Relaxed crystal structures

Y13C62 (P-1), relaxed in PBEsol:
{"group": "P-1", "cell": {"a": 6.548, "b": 11.341, "c": 11.525, "alpha": 82.6, "beta": 87.96, "gamma": 90}, "sites": [["Y", "1b", 0, 0, 0.5], ["Y", "2i", 0.3338, -0.0165, 0.1152], ["Y", "2i", 0.8201, 0.1506, 0.1087], ["Y", "2i", 0.3252, 0.3216, 0.1094], ["Y", "2i", 0.8328, 0.4824, 0.1152], ["Y", "2i", 0.3221, 0.6524, 0.1085], ["Y", "2i", 0.8263, 0.8218, 0.1101], ["C", "1a", 0, 0, 0], ["C", "1e", 0.5, 0.5, 0], ["C", "2i", 0.0009, 0.3317, 0.0005], ["C", "2i", 0.4979, 0.1688, -0.0012], ["C", "2i", 0.0811, 0.1451, 0.3112], ["C", "2i", 0.0088, 0.3579, 0.3179], ["C", "2i", 0.4383, 0.0716, 0.3162], ["C", "2i", 0.3657, 0.2852, 0.326], ["C", "2i", 0.2948, 0.4997, 0.3196], ["C", "2i", 0.7217, 0.2154, 0.3197], ["C", "2i", 0.6512, 0.4282, 0.3224], ["C", "2i", 0.4368, 0.4043, 0.3217], ["C", "2i", 0.5092, 0.1916, 0.3172], ["C", "2i", 0.0799, 0.4766, 0.3167], ["C", "2i", 0.1522, 0.2627, 0.3206], ["C", "2i", 0.2238, 0.0478, 0.3159], ["C", "2i", 0.7946, 0.3339, 0.3196], ["C", "2i", 0.8649, 0.1196, 0.3211], ["C", "2i", 0.5799, 0.6424, 0.3195], ["C", "2i", 0.5094, 0.8569, 0.3162], ["C", "2i", 0.9365, 0.5709, 0.3189], ["C", "2i", 0.8656, 0.7832, 0.327], ["C", "2i", 0.7945, 0.0003, 0.3133], ["C", "2i", 0.2233, 0.7133, 0.3207], ["C", "2i", 0.153, 0.9274, 0.3168], ["C", "2i", 0.9369, 0.9035, 0.3167], ["C", "2i", 0.0092, 0.69, 0.3198], ["C", "2i", 0.5787, 0.9767, 0.3134], ["C", "2i", 0.6521, 0.7608, 0.3213], ["C", "2i", 0.7227, 0.5467, 0.3219], ["C", "2i", 0.2964, 0.8321, 0.3187], ["C", "2i", 0.3662, 0.6177, 0.3249]]}
